Relaxed structures: I4/mmm In(101) on I4/mcm Zr2Ni(110)

7 cells of In(101) on 3 of Zr2Ni(110), with [31-3] along [1-13]; the film is strained by +4.1% and +3.1% in the plane and −6.2% along its normal. The learned potential PET-MAD placed the film on the substrate, for up to three pairs of terminations. DFT then relaxed up to 6 Å on each side of the interface, with the rest of the substrate held and the rest of the film rigid, and the same atoms of each slab alone.

The interface (In35Ni18Zr36), relaxed in r2SCAN+rVV10:
89
Lattice="7.8525 4.5614 0 -7.8525 4.5614 0 0 0 38.4" pbc="T T F"
Zr -0.002 0.874 7.281
Zr -5.235 3.708 7.302
Zr 0 3.708 7.302
Zr 5.235 3.708 7.302
Zr -2.619 5.435 7.281
Zr 2.616 5.435 7.281
Zr -2.619 2.288 8.453
Zr 2.616 2.288 8.453
Zr -0.001 6.85 8.453
Ni -6.546 4.569 9.398
Ni -3.925 4.568 9.398
Ni -1.311 4.569 9.398
Ni 1.31 4.568 9.398
Ni 3.924 4.569 9.398
Ni 6.545 4.568 9.398
Zr -0.002 2.284 10.172
Zr -2.62 6.845 10.172
Zr 2.615 6.845 10.172
Zr -2.62 3.777 11.678
Zr 2.615 3.777 11.678
Zr -5.238 5.346 11.678
Zr -0.003 5.346 11.678
Zr 5.232 5.346 11.678
Zr -0.002 8.338 11.678
Zr 0 2.281 13.194
Zr -2.617 6.842 13.194
Zr 2.618 6.842 13.194
Ni -6.544 4.561 13.978
Ni -3.926 4.561 13.978
Ni -1.309 4.561 13.978
Ni 1.309 4.561 13.978
Ni 3.926 4.561 13.978
Ni 6.544 4.561 13.978
Zr -2.618 2.278 14.726
Zr 2.618 2.279 14.726
Zr 0.003 6.84 14.719
Zr 0.003 0.788 16.271
Zr -5.232 3.765 16.277
Zr 0.003 3.771 16.27
Zr 5.237 3.767 16.276
Zr -2.622 5.345 16.273
Zr 2.629 5.343 16.277
Zr -2.611 2.277 17.699
Zr 2.615 2.279 17.703
Zr 0.009 6.842 17.702
Ni -6.54 4.55 18.534
Ni -1.306 4.577 18.528
Ni 1.316 4.569 18.541
Ni 6.549 4.554 18.535
Ni -3.929 4.558 18.552
Ni 3.937 4.556 18.555
Zr 0.005 2.304 19.388
Zr -2.634 6.833 19.405
Zr 2.646 6.824 19.406
In -2.602 3.759 20.687
In 2.616 3.757 20.713
In -5.276 5.36 20.692
In 0.006 5.39 20.693
In 5.284 5.351 20.701
In 0.007 8.299 20.683
In -0.042 2.646 22.59
In -3.05 6.617 22.606
In 3.007 6.565 22.59
In -6.187 4.722 23.532
In 6.103 4.722 23.592
In 0.013 6.387 23.608
In -2.68 3.835 23.829
In 2.568 3.827 23.85
In -2.319 1.85 26.195
In 1.047 2.501 26.195
In 4.412 3.153 26.195
In -4.562 4.456 26.195
In -1.197 5.108 26.195
In 2.168 5.759 26.195
In -0.075 8.366 26.195
In -0.43 1.204 28.686
In 2.935 1.856 28.686
In -2.674 3.81 28.686
In 0.691 4.462 28.686
In 4.057 5.114 28.686
In -1.552 7.069 28.686
In 1.813 7.72 28.686
In -4.151 2.521 31.301
In -0.785 3.172 31.301
In 2.58 3.824 31.301
In 5.945 4.476 31.301
In -6.394 5.127 31.301
In -3.029 5.779 31.301
In 0.336 6.431 31.301

The strained slab of I4/mmm In(101) alone (In35), relaxed in r2SCAN+rVV10:
35
Lattice="7.8525 4.5614 0 -7.8525 4.5614 0 0 0 24" pbc="T T F"
In -0.217 1.02 6.889
In -2.461 3.626 6.889
In 0.905 4.278 6.889
In 4.27 4.93 6.889
In -4.704 6.233 6.889
In -1.339 6.885 6.889
In 2.026 7.536 6.889
In -4.067 2.429 9.46
In -0.702 3.08 9.46
In 2.664 3.732 9.46
In 6.029 4.383 9.46
In -6.311 5.035 9.46
In -2.945 5.687 9.46
In 0.42 6.338 9.46
In -2.265 1.81 11.998
In 1.101 2.462 11.998
In 4.466 3.113 11.998
In -4.508 4.416 11.998
In -1.143 5.068 11.998
In 2.222 5.72 11.998
In -0.021 8.326 11.998
In -0.376 1.164 14.489
In 2.989 1.816 14.489
In -2.62 3.771 14.489
In 0.746 4.422 14.489
In 4.111 5.074 14.489
In -1.498 7.029 14.489
In 1.867 7.68 14.489
In -4.097 2.481 17.105
In -0.731 3.133 17.105
In 2.634 3.784 17.105
In 5.999 4.436 17.105
In -6.34 5.088 17.105
In -2.975 5.739 17.105
In 0.39 6.391 17.105

The interface (In35Ni18Zr36), relaxed in r2SCAN+rVV10:
89
Lattice="7.8525 4.5614 0 -7.8525 4.5614 0 0 0 38.4" pbc="T T F"
Zr -0.002 2.284 6.914
Zr -2.62 6.846 6.914
Zr 2.615 6.846 6.914
Ni -6.547 4.563 7.553
Ni -3.932 4.565 7.554
Ni -1.312 4.563 7.553
Ni 1.303 4.565 7.554
Ni 3.923 4.563 7.553
Ni 6.538 4.565 7.554
Zr -2.619 2.281 8.389
Zr 2.616 2.281 8.389
Zr -0.002 6.843 8.389
Zr -0.005 0.789 9.805
Zr -5.242 3.772 9.808
Zr -0.006 3.772 9.808
Zr 5.229 3.772 9.808
Zr -2.623 5.351 9.805
Zr 2.612 5.351 9.805
Zr -2.618 2.283 11.336
Zr 2.617 2.283 11.336
Zr -0.001 6.844 11.336
Ni -6.544 4.561 12.131
Ni -3.926 4.561 12.131
Ni -1.309 4.561 12.131
Ni 1.309 4.561 12.131
Ni 3.926 4.561 12.131
Ni 6.544 4.561 12.131
Zr 0 2.281 12.914
Zr -2.617 6.842 12.914
Zr 2.618 6.842 12.914
Zr -2.625 3.787 14.41
Zr 2.596 3.761 14.43
Zr 5.229 5.333 14.405
Zr -5.251 5.353 14.421
Zr 0.01 5.359 14.43
Zr 0.007 8.321 14.428
Zr -0.009 2.26 15.945
Zr -2.627 6.838 15.877
Zr 2.585 6.843 15.944
Ni -1.3 4.531 16.736
Ni 3.873 4.564 16.74
Ni -3.966 4.544 16.753
Ni 1.284 4.534 16.807
Ni -6.561 4.559 16.818
Ni 6.548 4.565 16.754
Zr -2.642 2.267 17.35
Zr 2.565 2.253 17.44
Zr 0.009 6.836 17.427
Zr 5.209 3.76 18.829
Zr -2.624 5.347 18.83
Zr -0.06 3.749 19.097
Zr -5.245 3.769 19.115
Zr 2.57 5.328 19.069
Zr -0.027 0.736 19.15
In -2.726 2.235 20.151
In 2.717 2.341 20.292
In -0.086 6.728 20.285
In 5.954 4.036 21.752
In -3.207 4.949 21.818
In -0.463 2.244 21.941
In -6.452 4.518 21.951
In 1.331 4.609 21.967
In 3.185 6.756 22.348
In 0.298 7.047 23.822
In 1.778 2.267 23.943
In -1.183 4.374 23.969
In -3.158 7.19 23.956
In 5.359 5.912 24.069
In -0.429 0.55 26.426
In -2.672 3.157 26.426
In 0.693 3.808 26.426
In 4.059 4.46 26.426
In -4.916 5.763 26.426
In -1.55 6.415 26.426
In 1.815 7.067 26.426
In -0.784 2.511 28.917
In 2.582 3.163 28.917
In 5.947 3.814 28.917
In -6.393 4.466 28.917
In -3.027 5.118 28.917
In 0.338 5.769 28.917
In 3.704 6.421 28.917
In 1.105 1.873 31.533
In -4.504 3.828 31.533
In -1.139 4.48 31.533
In 2.227 5.131 31.533
In 5.592 5.783 31.533
In -3.382 7.086 31.533
In -0.017 7.738 31.533
